Relaxed structures from a DFT study of the reaction O-H* + SiH2(NEt2)2 → O-SiH2(NEt2)* + HNEt2 (first ligand exchange) on Si(100)-(2×1), with one OH and one H on each dimer, and every OH on the same side of the row

They can include metastable forms and reference structures, such as a clean host or a free molecule. Learned potentials proposed many of the starting structures, and made any amorphous part.

A slab (C8H46N2O4Si57), relaxed in r2SCAN+rVV10 with the first 32 atoms held:
117
Lattice="10.8715 0 0 0 10.8715 0 0 0 30" pbc="T T F"
H 0.806 0.806 6.005
H 6.239 0.804 6
H 1.912 1.912 6.005
H 7.35 1.914 6
H 3.524 3.524 6.005
H 8.957 3.522 6
H 4.63 4.63 6.005
H 10.068 4.632 6
H 0.804 6.239 6
H 6.242 6.242 6.005
H 7.348 7.348 6.005
H 1.914 7.35 6
H 3.522 8.957 6
H 8.959 8.959 6.005
H 4.632 10.068 6
H 10.066 10.066 6.005
Si 0 0 6.928
Si 5.436 0 6.928
Si 2.718 2.718 6.928
Si 8.154 2.718 6.928
Si 0 5.436 6.928
Si 5.436 5.436 6.928
Si 2.718 8.154 6.928
Si 8.154 8.154 6.928
Si 4.077 1.359 8.287
Si 9.513 1.359 8.287
Si 1.359 4.077 8.287
Si 6.795 4.077 8.287
Si 4.077 6.795 8.287
Si 9.513 6.795 8.287
Si 1.359 9.513 8.287
Si 6.795 9.513 8.287
Si 8.129 0.021 9.644
Si 5.446 2.692 9.644
Si 10.853 2.741 9.645
Si 8.187 5.419 9.641
Si 2.692 5.457 9.646
Si 0.016 8.122 9.642
Si 5.413 8.179 9.642
Si 2.744 10.861 9.644
Si 1.371 1.374 10.93
Si 4.055 4.061 10.928
Si 6.809 6.807 10.912
Si 9.504 9.499 10.917
Si 6.784 1.355 11.075
Si 9.527 4.088 11.081
Si 1.349 6.786 11.084
Si 4.079 9.521 11.076
Si 5.473 5.402 12.189
Si 0.035 10.832 12.202
Si 2.694 2.736 12.303
Si 8.144 8.163 12.27
Si 8.162 2.715 12.443
Si 5.432 -0.001 12.493
Si 0.012 5.428 12.516
Si 2.713 8.158 12.454
Si 9.604 1.266 13.62
Si 4.167 6.704 13.614
Si 3.998 1.421 13.747
Si 6.741 4.129 13.706
Si 9.442 6.867 13.738
Si 1.297 9.571 13.739
Si 6.854 9.46 13.782
Si 1.413 4.018 13.852
Si 4.955 3.212 14.929
Si 3.3 4.97 14.939
Si 7.641 5.932 14.922
Si 5.901 7.608 14.906
Si 10.351 8.671 14.94
Si 8.682 10.421 14.937
Si 2.199 0.502 14.962
Si 0.424 2.163 14.979
H 5.331 2.874 16.337
H 7.964 5.568 16.334
H 2.563 0.121 16.364
O 10.552 2.328 16.442
O 5.24 7.849 16.434
H 10.679 8.321 16.354
O 8.343 0.096 16.47
O 3.09 5.558 16.487
H 8.898 0.851 16.717
H 0.344 5.438 16.675
H 3.701 6.279 16.7
H 5.805 8.281 17.081
H 0.041 2.872 17.21
H 1.69 7.388 17.374
H 2.367 4.118 18.063
Si 10.778 5.315 18.085
H 9.304 5.246 18.242
C 1.526 7.59 18.433
H 2.089 2.455 18.546
H 1.175 8.628 18.495
N 0.408 3.722 18.641
H 10.517 1.079 18.659
C 1.856 3.496 18.802
H 3.571 8.178 18.795
N 0.479 6.696 18.914
H 3.261 6.453 19.056
C 2.847 7.456 19.182
H 8.877 7.882 19.222
H 9.397 3.232 19.367
H 10.119 9.11 19.462
C 10.437 3.021 19.627
C 10.651 1.513 19.651
C 9.656 8.227 19.905
H 0.777 1.247 20.004
C 10.678 7.119 20.139
H 3.478 3.741 20.201
C 2.389 3.816 20.193
H 9.927 1.054 20.325
H 2.73 7.642 20.251
H 2.114 4.831 20.484
H 10.597 3.423 20.637
H 10.177 6.252 20.583
H 9.186 8.53 20.844
H 2.005 3.127 20.947
H 0.551 7.442 20.878

A slab (C8H46N2O4Si57), relaxed in r2SCAN+rVV10 with the first 32 atoms held:
117
Lattice="10.8715 0 0 0 10.8715 0 0 0 30" pbc="T T F"
H 0.806 0.806 6.005
H 6.239 0.804 6
H 1.912 1.912 6.005
H 7.35 1.914 6
H 3.524 3.524 6.005
H 8.957 3.522 6
H 4.63 4.63 6.005
H 10.068 4.632 6
H 0.804 6.239 6
H 6.242 6.242 6.005
H 7.348 7.348 6.005
H 1.914 7.35 6
H 3.522 8.957 6
H 8.959 8.959 6.005
H 4.632 10.068 6
H 10.066 10.066 6.005
Si 0 0 6.928
Si 5.436 0 6.928
Si 2.718 2.718 6.928
Si 8.154 2.718 6.928
Si 0 5.436 6.928
Si 5.436 5.436 6.928
Si 2.718 8.154 6.928
Si 8.154 8.154 6.928
Si 4.077 1.359 8.287
Si 9.513 1.359 8.287
Si 1.359 4.077 8.287
Si 6.795 4.077 8.287
Si 4.077 6.795 8.287
Si 9.513 6.795 8.287
Si 1.359 9.513 8.287
Si 6.795 9.513 8.287
Si 8.128 0.021 9.644
Si 5.446 2.692 9.645
Si 10.851 2.743 9.645
Si 8.185 5.42 9.641
Si 2.694 5.456 9.646
Si 0.017 8.121 9.641
Si 5.414 8.179 9.644
Si 2.745 10.861 9.642
Si 1.372 1.375 10.926
Si 4.057 4.062 10.931
Si 6.81 6.806 10.916
Si 9.502 9.496 10.914
Si 6.784 1.356 11.077
Si 9.521 4.087 11.082
Si 1.35 6.784 11.082
Si 4.082 9.526 11.076
Si 5.476 5.401 12.197
Si 0.033 10.832 12.192
Si 2.693 2.735 12.301
Si 8.146 8.163 12.274
Si 8.155 2.717 12.45
Si 2.718 8.157 12.447
Si 5.435 0.003 12.499
Si 0.007 5.427 12.512
Si 9.6 1.258 13.612
Si 4.169 6.708 13.615
Si 6.737 4.132 13.726
Si 9.445 6.867 13.743
Si 1.299 9.569 13.721
Si 4.002 1.432 13.753
Si 1.401 4.012 13.843
Si 6.857 9.457 13.787
Si 2.204 0.493 14.948
Si 4.933 3.234 14.948
Si 3.264 4.993 14.934
Si 7.648 5.933 14.94
Si 5.901 7.609 14.916
Si 10.369 8.668 14.941
Si 8.688 10.415 14.941
Si 0.424 2.144 14.968
H 2.564 0.095 16.347
H 10.739 8.319 16.347
O 10.556 2.28 16.438
H 5.305 2.89 16.356
H 7.989 5.573 16.352
O 5.233 7.862 16.437
O 8.344 0.103 16.467
O 2.976 5.619 16.454
H 8.909 0.853 16.711
H 3.578 6.341 16.687
H 5.786 8.315 17.08
H 0.185 5.168 17.24
H 0.167 2.61 17.257
H 2.498 3.93 17.833
H 1.307 7.004 17.86
H 2.508 2.18 17.958
H 0.216 0.487 18.26
C 2.258 3.1 18.501
Si 0.036 4.719 18.642
N 0.806 3.142 18.748
H 3.372 7.958 18.748
C 1.4 7.109 18.941
H 9.499 4.397 18.982
H 3.371 6.216 19.068
H 1.683 0.493 19.243
H 0.928 8.065 19.213
C 0.61 0.696 19.255
C 2.879 7.161 19.31
H 4.169 3.279 19.476
N 0.656 6.021 19.572
C 0.307 2.126 19.686
H 10.097 2.26 19.76
C 3.117 3.204 19.755
H 0.151 10.87 19.958
H 2.851 4.092 20.332
H 3.008 2.331 20.401
H 3.031 7.362 20.372
H 0.716 2.288 20.693
C 0.614 6.111 21.025
H 9.405 5.57 21.298
H 0.458 7.166 21.293
H 10.52 4.21 21.455
H 1.581 5.827 21.466
C 10.39 5.275 21.661
H 10.411 5.401 22.744

A slab (C8H46N2O4Si57), relaxed in r2SCAN+rVV10 with the first 32 atoms held:
117
Lattice="10.8715 0 0 0 10.8715 0 0 0 30" pbc="T T F"
H 0.806 0.806 6.005
H 6.239 0.804 6
H 1.912 1.912 6.005
H 7.35 1.914 6
H 3.524 3.524 6.005
H 8.957 3.522 6
H 4.63 4.63 6.005
H 10.068 4.632 6
H 0.804 6.239 6
H 6.242 6.242 6.005
H 7.348 7.348 6.005
H 1.914 7.35 6
H 3.522 8.957 6
H 8.959 8.959 6.005
H 4.632 10.068 6
H 10.066 10.066 6.005
Si 0 0 6.928
Si 5.436 0 6.928
Si 2.718 2.718 6.928
Si 8.154 2.718 6.928
Si 0 5.436 6.928
Si 5.436 5.436 6.928
Si 2.718 8.154 6.928
Si 8.154 8.154 6.928
Si 4.077 1.359 8.287
Si 9.513 1.359 8.287
Si 1.359 4.077 8.287
Si 6.795 4.077 8.287
Si 4.077 6.795 8.287
Si 9.513 6.795 8.287
Si 1.359 9.513 8.287
Si 6.795 9.513 8.287
Si 8.128 0.022 9.644
Si 5.445 2.692 9.645
Si 10.851 2.742 9.645
Si 8.186 5.419 9.641
Si 2.694 5.456 9.646
Si 0.017 8.121 9.641
Si 5.414 8.179 9.642
Si 2.744 10.861 9.643
Si 1.372 1.376 10.928
Si 4.056 4.062 10.932
Si 6.809 6.806 10.913
Si 9.503 9.498 10.914
Si 6.784 1.356 11.077
Si 9.523 4.085 11.081
Si 1.35 6.784 11.083
Si 4.082 9.525 11.075
Si 5.476 5.401 12.195
Si 0.034 10.833 12.195
Si 2.691 2.738 12.304
Si 8.144 8.162 12.269
Si 8.157 2.715 12.449
Si 2.719 8.158 12.448
Si 5.434 0.002 12.498
Si 0.009 5.425 12.512
Si 9.599 1.257 13.618
Si 4.17 6.707 13.615
Si 6.739 4.132 13.722
Si 9.442 6.864 13.733
Si 1.301 9.571 13.723
Si 4 1.43 13.751
Si 6.857 9.457 13.785
Si 1.403 4.015 13.851
Si 4.939 3.229 14.942
Si 3.275 4.991 14.942
Si 7.649 5.933 14.937
Si 5.902 7.609 14.915
Si 10.367 8.662 14.929
Si 8.69 10.409 14.941
Si 2.202 0.498 14.952
Si 0.42 2.148 14.973
H 5.317 2.88 16.347
H 7.993 5.57 16.347
H 10.731 8.293 16.33
H 2.567 0.108 16.351
O 10.548 2.288 16.442
O 5.235 7.864 16.436
O 8.347 0.081 16.473
O 3.014 5.609 16.469
H 8.918 0.821 16.734
H 3.624 6.327 16.694
H 0.273 5.377 16.956
H 5.78 8.339 17.07
H 0.09 2.768 17.217
H 2.308 3.416 17.289
H 1.542 7.261 17.662
C 2.136 3.159 18.34
H 2.266 2.073 18.42
Si 0.044 5.053 18.383
H 1.619 9.563 18.453
H 10.827 8.988 18.627
N 0.73 3.461 18.659
H 9.49 4.802 18.717
C 1.464 7.434 18.736
H 4.183 3.615 18.818
C 0.978 8.857 18.986
H 3.073 4.96 19.076
H 2.484 7.329 19.138
H 0.204 1.515 19.2
C 3.185 3.88 19.175
N 0.581 6.408 19.279
C 0.099 2.531 19.604
H 9.9 2.752 19.613
H 1.005 9.12 20.046
H 3.117 3.621 20.231
C 0.266 6.509 20.698
H 10.444 5.698 20.945
H 10.589 7.439 20.898
C 0.637 2.558 21.028
H 1.676 2.231 21.073
H 2.047 5.515 21.435
H 0.578 3.562 21.454
H 2.154 7.274 21.454
C 1.481 6.43 21.614
H 0.051 1.888 21.66
H 1.171 6.448 22.66

A slab (C8H46N2O4Si57), relaxed in r2SCAN+rVV10 with the first 32 atoms held:
117
Lattice="10.8715 0 0 0 10.8715 0 0 0 30" pbc="T T F"
H 0.806 0.806 6.006
H 6.239 0.804 6
H 1.912 1.912 6.006
H 7.35 1.914 6
H 3.524 3.524 6.006
H 8.957 3.522 6
H 4.63 4.63 6.006
H 10.068 4.632 6
H 0.804 6.239 6
H 6.242 6.242 6.006
H 7.348 7.348 6.006
H 1.914 7.35 6
H 3.522 8.957 6
H 8.959 8.959 6.006
H 4.632 10.068 6
H 10.066 10.066 6.006
Si 0 0 6.928
Si 5.436 0 6.928
Si 2.718 2.718 6.928
Si 8.154 2.718 6.928
Si 0 5.436 6.928
Si 5.436 5.436 6.928
Si 2.718 8.154 6.928
Si 8.154 8.154 6.928
Si 4.077 1.359 8.287
Si 9.513 1.359 8.287
Si 1.359 4.077 8.287
Si 6.795 4.077 8.287
Si 4.077 6.795 8.287
Si 9.513 6.795 8.287
Si 1.359 9.513 8.287
Si 6.795 9.513 8.287
Si 8.128 0.022 9.643
Si 5.448 2.692 9.645
Si 10.852 2.743 9.645
Si 8.185 5.419 9.642
Si 2.693 5.456 9.645
Si 0.017 8.123 9.643
Si 5.415 8.18 9.643
Si 2.744 10.86 9.644
Si 1.37 1.374 10.926
Si 4.058 4.063 10.927
Si 6.809 6.807 10.916
Si 9.502 9.5 10.917
Si 6.787 1.356 11.078
Si 9.524 4.086 11.082
Si 1.35 6.784 11.082
Si 4.082 9.523 11.077
Si 5.47 5.406 12.194
Si 0.028 10.839 12.199
Si 2.698 2.732 12.294
Si 8.148 8.161 12.273
Si 2.717 8.154 12.448
Si 5.436 0.002 12.496
Si 8.161 2.715 12.451
Si 0.01 5.425 12.512
Si 9.602 1.265 13.635
Si 4.164 6.703 13.625
Si 4.004 1.429 13.748
Si 6.737 4.135 13.71
Si 9.446 6.865 13.744
Si 1.298 9.57 13.715
Si 1.41 4.006 13.835
Si 6.858 9.457 13.783
Si 2.209 0.486 14.944
Si 4.947 3.229 14.937
Si 3.264 4.98 14.945
Si 7.639 5.935 14.931
Si 5.898 7.613 14.915
Si 10.373 8.666 14.94
Si 8.686 10.409 14.946
Si 0.441 2.149 14.98
H 2.573 0.068 16.332
H 5.365 2.861 16.323
H 7.965 5.569 16.345
H 10.755 8.312 16.343
O 5.243 7.875 16.438
O 8.323 0.078 16.476
O 10.602 2.33 16.462
O 2.948 5.595 16.465
H 3.5 6.357 16.688
H 8.899 0.806 16.754
H 5.753 8.426 17.039
H 2.862 2.758 17.226
H 0.243 2.66 17.256
H 10.138 4.797 17.335
H 4.431 4.302 18.071
H 1.613 4.971 18.205
C 10.359 5.163 18.34
H 10.413 6.252 18.299
Si 2.481 2.465 18.629
H 6.305 2.707 18.633
H 6.787 4.408 18.699
N 0.875 3.13 18.829
C 0.808 4.604 18.846
H 2.284 1.018 18.902
H 9.52 4.897 18.988
C 4.696 4.077 19.105
H 9.744 2.656 19.231
C 6.157 3.648 19.167
H 0.022 1.367 19.508
C 10.737 2.44 19.642
N 3.764 3.062 19.586
H 4.566 5.016 19.662
H 1.014 4.985 19.855
H 6.505 3.517 20.195
C 3.901 2.66 20.979
C 10.761 2.783 21.125
H 3.187 1.851 21.166
H 4.894 2.226 21.15
H 10.552 3.84 21.301
H 0.862 2.553 21.566
H 10.002 2.204 21.655
H 2.686 4.246 21.82
H 4.421 4.567 21.888
C 3.663 3.787 21.979
H 3.704 3.405 23.001

A slab (C4H35NO4Si57), relaxed in r2SCAN+rVV10 with the first 32 atoms held:
101
Lattice="10.8715 0 0 0 10.8715 0 0 0 30" pbc="T T F"
H 0.806 0.806 6.005
H 6.239 0.804 6
H 1.912 1.912 6.005
H 7.35 1.914 6
H 3.524 3.524 6.005
H 8.957 3.522 6
H 4.63 4.63 6.005
H 10.068 4.632 6
H 0.804 6.239 6
H 6.242 6.242 6.005
H 7.348 7.348 6.005
H 1.914 7.35 6
H 3.522 8.957 6
H 8.959 8.959 6.005
H 4.632 10.068 6
H 10.066 10.066 6.005
Si 0 0 6.928
Si 5.436 0 6.928
Si 2.718 2.718 6.928
Si 8.154 2.718 6.928
Si 0 5.436 6.928
Si 5.436 5.436 6.928
Si 2.718 8.154 6.928
Si 8.154 8.154 6.928
Si 4.077 1.359 8.287
Si 9.513 1.359 8.287
Si 1.359 4.077 8.287
Si 6.795 4.077 8.287
Si 4.077 6.795 8.287
Si 9.513 6.795 8.287
Si 1.359 9.513 8.287
Si 6.795 9.513 8.287
Si 8.131 0.025 9.643
Si 5.455 2.701 9.644
Si 10.849 2.739 9.646
Si 8.179 5.406 9.64
Si 2.696 5.458 9.645
Si 0.026 8.13 9.641
Si 5.412 8.177 9.642
Si 2.732 10.856 9.646
Si 1.351 1.363 10.937
Si 4.076 4.08 10.93
Si 6.793 6.785 10.908
Si 9.519 9.515 10.913
Si 6.796 1.368 11.077
Si 9.514 4.071 11.085
Si 1.36 6.793 11.081
Si 4.072 9.517 11.073
Si 5.45 5.43 12.247
Si 8.174 8.129 12.207
Si 2.724 2.716 12.256
Si 10.866 10.865 12.256
Si 5.435 0.005 12.462
Si 8.159 2.71 12.49
Si 0.008 5.426 12.48
Si 2.722 8.154 12.475
Si 4.019 1.428 13.737
Si 1.436 4.009 13.747
Si 6.735 4.144 13.739
Si 4.154 6.728 13.721
Si 9.45 6.858 13.716
Si 6.874 9.425 13.655
Si 1.291 9.575 13.729
Si 9.563 1.266 13.756
Si 2.224 0.493 14.943
Si 0.51 2.198 14.945
Si 4.933 3.231 14.948
Si 7.65 5.956 14.934
Si 5.946 7.677 14.923
Si 10.367 8.648 14.932
Si 3.224 4.951 14.963
Si 8.607 10.319 14.959
H 2.581 0.129 16.349
H 8.02 5.62 16.344
H 10.744 8.258 16.325
H 5.297 2.867 16.352
H 8.447 2.976 16.45
O 0.094 2.597 16.502
O 2.759 5.4 16.494
O 5.5 8.152 16.456
O 7.982 10.575 16.464
H 6.058 8.848 16.825
H 3.295 6.083 16.908
H 8.519 0.264 17.101
Si 9.595 2.762 17.364
H 0.389 0.602 17.875
H 6.622 1.604 17.96
N 9.324 1.273 18.251
H 9.752 3.912 18.29
H 9.743 9.462 18.302
C 10.544 0.565 18.697
H 7.208 3.122 18.651
C 7.035 2.063 18.859
C 10.297 9.985 19.083
H 0.382 9.476 19.212
C 8.295 1.34 19.307
H 0.131 1.1 19.543
H 8.029 0.318 19.591
H 6.284 2.009 19.648
H 9.747 9.89 20.02
H 8.713 1.823 20.203

A slab (C4H35NO4Si57), relaxed in r2SCAN+rVV10 with the first 32 atoms held:
101
Lattice="10.8715 0 0 0 10.8715 0 0 0 30" pbc="T T F"
H 0.806 0.806 6.005
H 6.239 0.804 6
H 1.912 1.912 6.005
H 7.35 1.914 6
H 3.524 3.524 6.005
H 8.957 3.522 6
H 4.63 4.63 6.005
H 10.068 4.632 6
H 0.804 6.239 6
H 6.242 6.242 6.005
H 7.348 7.348 6.005
H 1.914 7.35 6
H 3.522 8.957 6
H 8.959 8.959 6.005
H 4.632 10.068 6
H 10.066 10.066 6.005
Si 0 0 6.928
Si 5.436 0 6.928
Si 2.718 2.718 6.928
Si 8.154 2.718 6.928
Si 0 5.436 6.928
Si 5.436 5.436 6.928
Si 2.718 8.154 6.928
Si 8.154 8.154 6.928
Si 4.077 1.359 8.287
Si 9.513 1.359 8.287
Si 1.359 4.077 8.287
Si 6.795 4.077 8.287
Si 4.077 6.795 8.287
Si 9.513 6.795 8.287
Si 1.359 9.513 8.287
Si 6.795 9.513 8.287
Si 8.131 0.024 9.642
Si 5.456 2.697 9.644
Si 10.848 2.741 9.644
Si 8.179 5.411 9.642
Si 2.696 5.458 9.643
Si 0.021 8.131 9.643
Si 5.414 8.175 9.643
Si 2.736 10.855 9.645
Si 1.354 1.363 10.929
Si 4.074 4.076 10.923
Si 6.797 6.792 10.917
Si 9.512 9.515 10.919
Si 6.798 1.364 11.078
Si 9.514 4.075 11.084
Si 1.356 6.79 11.078
Si 4.076 9.516 11.074
Si 5.453 5.419 12.236
Si 8.164 8.143 12.234
Si 0.002 10.864 12.246
Si 2.717 2.719 12.251
Si 5.441 0.001 12.468
Si 8.162 2.712 12.486
Si 0.006 5.427 12.485
Si 2.72 8.15 12.465
Si 9.581 1.274 13.739
Si 4.015 1.427 13.72
Si 6.733 4.138 13.739
Si 4.151 6.715 13.697
Si 9.45 6.861 13.724
Si 6.868 9.438 13.706
Si 1.293 9.568 13.721
Si 1.43 4.004 13.754
Si 2.234 0.481 14.927
Si 4.926 3.222 14.94
Si 7.646 5.953 14.931
Si 5.925 7.653 14.923
Si 10.37 8.655 14.938
Si 0.515 2.189 14.956
Si 3.227 4.948 14.956
Si 8.638 10.35 14.963
H 2.62 0.099 16.32
H 5.272 2.84 16.343
H 8.007 5.621 16.342
H 10.742 8.282 16.339
O 0.096 2.599 16.502
O 2.789 5.407 16.492
O 5.399 8.045 16.458
O 8.104 10.694 16.486
H 7.894 2.66 16.808
H 3.319 6.116 16.871
H 5.935 8.7 16.917
H 8.717 0.347 17.067
C 8.021 3.06 17.817
H 8.821 3.804 17.787
Si 0.089 2.087 18.046
H 7.104 3.58 18.093
H 1.216 1.156 18.289
N 9.519 1.184 18.433
H 7.475 1.251 18.844
C 8.317 1.952 18.81
H 10.482 10.234 18.76
H 0.194 3.296 18.898
H 8.777 10.25 19.17
C 9.702 10.833 19.238
H 8.422 2.38 19.816
C 10.062 0.203 20.698
H 0.123 0.765 20.783
H 9.281 0.758 21.22
H 10.196 10.124 21.217

A slab (C4H35NO4Si57), relaxed in r2SCAN+rVV10 with the first 32 atoms held:
101
Lattice="10.8715 0 0 0 10.8715 0 0 0 30" pbc="T T F"
H 0.806 0.806 6.005
H 6.239 0.804 6
H 1.912 1.912 6.005
H 7.35 1.914 6
H 3.524 3.524 6.005
H 8.957 3.522 6
H 4.63 4.63 6.005
H 10.068 4.632 6
H 0.804 6.239 6
H 6.242 6.242 6.005
H 7.348 7.348 6.005
H 1.914 7.35 6
H 3.522 8.957 6
H 8.959 8.959 6.005
H 4.632 10.068 6
H 10.066 10.066 6.005
Si 0 0 6.928
Si 5.436 0 6.928
Si 2.718 2.718 6.928
Si 8.154 2.718 6.928
Si 0 5.436 6.928
Si 5.436 5.436 6.928
Si 2.718 8.154 6.928
Si 8.154 8.154 6.928
Si 4.077 1.359 8.287
Si 9.513 1.359 8.287
Si 1.359 4.077 8.287
Si 6.795 4.077 8.287
Si 4.077 6.795 8.287
Si 9.513 6.795 8.287
Si 1.359 9.513 8.287
Si 6.795 9.513 8.287
Si 8.13 0.025 9.642
Si 5.454 2.702 9.644
Si 10.849 2.74 9.646
Si 8.179 5.407 9.64
Si 2.696 5.458 9.646
Si 0.026 8.13 9.64
Si 5.412 8.176 9.643
Si 2.733 10.855 9.646
Si 1.353 1.362 10.935
Si 4.074 4.079 10.931
Si 6.794 6.785 10.91
Si 9.518 9.514 10.91
Si 6.795 1.369 11.075
Si 9.514 4.074 11.085
Si 1.359 6.792 11.081
Si 4.071 9.516 11.074
Si 5.449 5.429 12.248
Si 8.174 8.131 12.209
Si 2.723 2.714 12.258
Si 10.868 10.861 12.251
Si 5.435 0.006 12.461
Si 8.157 2.715 12.486
Si 0.008 5.427 12.485
Si 2.721 8.152 12.475
Si 9.565 1.269 13.74
Si 4.02 1.427 13.738
Si 6.735 4.147 13.743
Si 4.152 6.726 13.722
Si 9.45 6.862 13.721
Si 6.875 9.431 13.655
Si 1.291 9.573 13.729
Si 1.433 4.005 13.752
Si 2.226 0.489 14.941
Si 0.508 2.185 14.941
Si 7.644 5.966 14.933
Si 5.941 7.682 14.92
Si 10.365 8.657 14.938
Si 8.614 10.333 14.95
Si 4.937 3.227 14.953
Si 3.225 4.946 14.965
H 2.578 0.127 16.349
H 8.005 5.643 16.348
H 10.731 8.279 16.339
H 5.308 2.858 16.355
O 0.083 2.549 16.502
H 8.449 3.139 16.527
O 2.752 5.39 16.495
O 5.486 8.15 16.454
O 7.99 10.604 16.451
H 6.033 8.852 16.826
H 3.296 6.061 16.918
H 8.463 0.34 17.089
Si 9.621 2.833 17.386
H 0.187 0.51 18.065
H 6.416 0.971 18.147
N 9.192 1.4 18.288
H 9.9 3.966 18.304
H 9.401 9.538 18.523
C 10.303 0.609 18.849
C 6.873 0.848 19.129
H 7.812 2.766 19.126
C 8.115 1.717 19.257
C 9.885 10.099 19.325
H 7.106 10.663 19.259
H 10.776 1.154 19.68
H 10.765 9.541 19.65
H 6.14 1.136 19.886
H 9.198 10.154 20.171
H 8.528 1.658 20.271

A slab (C4H35NO4Si57), relaxed in r2SCAN+rVV10 with the first 32 atoms held:
101
Lattice="10.8715 0 0 0 10.8715 0 0 0 30" pbc="T T F"
H 0.806 0.806 6.006
H 6.239 0.804 6
H 1.912 1.912 6.006
H 7.35 1.914 6
H 3.524 3.524 6.006
H 8.957 3.522 6
H 4.63 4.63 6.006
H 10.068 4.632 6
H 0.804 6.239 6
H 6.242 6.242 6.006
H 7.348 7.348 6.006
H 1.914 7.35 6
H 3.522 8.957 6
H 8.959 8.959 6.006
H 4.632 10.068 6
H 10.066 10.066 6.006
Si 0 0 6.928
Si 5.436 0 6.928
Si 2.718 2.718 6.928
Si 8.154 2.718 6.928
Si 0 5.436 6.928
Si 5.436 5.436 6.928
Si 2.718 8.154 6.928
Si 8.154 8.154 6.928
Si 4.077 1.359 8.287
Si 9.513 1.359 8.287
Si 1.359 4.077 8.287
Si 6.795 4.077 8.287
Si 4.077 6.795 8.287
Si 9.513 6.795 8.287
Si 1.359 9.513 8.287
Si 6.795 9.513 8.287
Si 8.131 0.024 9.643
Si 5.457 2.697 9.644
Si 10.848 2.741 9.645
Si 8.179 5.411 9.643
Si 2.696 5.458 9.643
Si 0.022 8.131 9.643
Si 5.414 8.176 9.643
Si 2.736 10.855 9.645
Si 1.355 1.363 10.929
Si 4.074 4.076 10.924
Si 6.797 6.792 10.917
Si 9.513 9.515 10.919
Si 6.799 1.364 11.079
Si 9.514 4.075 11.084
Si 1.357 6.79 11.079
Si 4.076 9.516 11.074
Si 5.453 5.42 12.237
Si 8.164 8.143 12.232
Si 0.003 10.864 12.246
Si 2.717 2.719 12.251
Si 5.441 0.001 12.468
Si 8.162 2.712 12.486
Si 0.006 5.427 12.485
Si 2.721 8.15 12.465
Si 9.582 1.274 13.739
Si 4.015 1.428 13.719
Si 6.732 4.139 13.739
Si 4.151 6.716 13.699
Si 9.449 6.861 13.723
Si 6.869 9.438 13.704
Si 1.293 9.569 13.721
Si 1.43 4.004 13.753
Si 2.234 0.481 14.927
Si 4.925 3.222 14.939
Si 7.647 5.953 14.931
Si 5.926 7.654 14.923
Si 10.37 8.654 14.937
Si 0.515 2.189 14.957
Si 3.226 4.948 14.956
Si 8.638 10.349 14.96
H 2.618 0.099 16.32
H 5.271 2.841 16.342
H 8.01 5.621 16.341
H 10.743 8.28 16.337
O 0.097 2.598 16.503
O 2.783 5.403 16.492
O 5.405 8.05 16.458
O 8.104 10.694 16.484
H 7.893 2.646 16.801
H 3.315 6.106 16.878
H 5.94 8.712 16.91
H 8.718 0.345 17.062
C 8.014 3.051 17.808
H 8.809 3.799 17.78
Si 0.087 2.096 18.051
H 7.092 3.566 18.08
H 1.219 1.175 18.305
N 9.521 1.187 18.437
H 7.475 1.241 18.838
C 8.312 1.948 18.807
H 10.502 10.248 18.772
H 0.178 3.312 18.893
H 8.787 10.237 19.142
C 9.703 10.832 19.236
H 8.408 2.379 19.811
C 10.023 0.193 20.707
H 0.078 0.761 20.82
H 9.225 0.738 21.212
H 10.15 10.11 21.221

A slab (C4H35NO4Si57), relaxed in r2SCAN+rVV10 with the first 32 atoms held:
101
Lattice="10.8715 0 0 0 10.8715 0 0 0 30" pbc="T T F"
H 0.806 0.806 6.005
H 6.239 0.804 6
H 1.912 1.912 6.005
H 7.35 1.914 6
H 3.524 3.524 6.005
H 8.957 3.522 6
H 4.63 4.63 6.005
H 10.068 4.632 6
H 0.804 6.239 6
H 6.242 6.242 6.005
H 7.348 7.348 6.005
H 1.914 7.35 6
H 3.522 8.957 6
H 8.959 8.959 6.005
H 4.632 10.068 6
H 10.066 10.066 6.005
Si 0 0 6.928
Si 5.436 0 6.928
Si 2.718 2.718 6.928
Si 8.154 2.718 6.928
Si 0 5.436 6.928
Si 5.436 5.436 6.928
Si 2.718 8.154 6.928
Si 8.154 8.154 6.928
Si 4.077 1.359 8.287
Si 9.513 1.359 8.287
Si 1.359 4.077 8.287
Si 6.795 4.077 8.287
Si 4.077 6.795 8.287
Si 9.513 6.795 8.287
Si 1.359 9.513 8.287
Si 6.795 9.513 8.287
Si 8.131 0.023 9.643
Si 5.457 2.698 9.642
Si 10.849 2.74 9.646
Si 8.18 5.408 9.642
Si 2.694 5.458 9.643
Si 0.022 8.131 9.642
Si 5.413 8.177 9.642
Si 2.733 10.856 9.646
Si 1.353 1.364 10.936
Si 4.072 4.075 10.921
Si 6.796 6.788 10.912
Si 9.514 9.514 10.919
Si 6.8 1.367 11.077
Si 9.514 4.073 11.086
Si 1.354 6.791 11.078
Si 4.075 9.518 11.073
Si 5.449 5.421 12.231
Si 8.168 8.134 12.226
Si 2.725 2.717 12.256
Si 10.867 10.865 12.253
Si 5.439 0.008 12.464
Si 8.162 2.711 12.49
Si 0.007 5.426 12.487
Si 2.718 8.151 12.463
Si 4.023 1.431 13.735
Si 6.728 4.143 13.731
Si 4.149 6.719 13.694
Si 9.448 6.856 13.731
Si 6.867 9.435 13.681
Si 1.296 9.573 13.722
Si 9.581 1.28 13.755
Si 1.437 4.006 13.753
Si 2.239 0.481 14.938
Si 7.628 5.958 14.924
Si 5.922 7.666 14.914
Si 10.375 8.653 14.935
Si 8.629 10.335 14.947
Si 0.536 2.186 14.961
Si 4.936 3.23 14.954
Si 3.228 4.955 14.96
H 2.597 0.112 16.341
H 7.948 5.618 16.34
H 10.754 8.288 16.334
H 5.314 2.861 16.352
H 8.634 3.203 16.383
O 5.41 8.068 16.449
O 0.168 2.555 16.529
O 2.768 5.434 16.484
O 8.009 10.61 16.469
H 3.324 6.113 16.881
H 5.943 8.735 16.895
H 8.527 0.269 17.086
H 10.265 5.472 17.062
Si 9.678 2.869 17.388
H 9.287 1.636 18.136
C 10.309 5.414 18.156
H 0.494 5.562 18.416
H 9.808 7.499 18.379
H 8.415 6.41 18.494
N 9.887 4.072 18.558
C 9.468 6.532 18.755
H 9.551 6.552 19.843
C 9.957 3.767 19.987
H 10.384 2.768 20.127
H 7.923 3.1 20.259
H 10.664 4.464 20.451
H 8.153 4.815 20.589
C 8.608 3.831 20.692
H 8.716 3.606 21.756
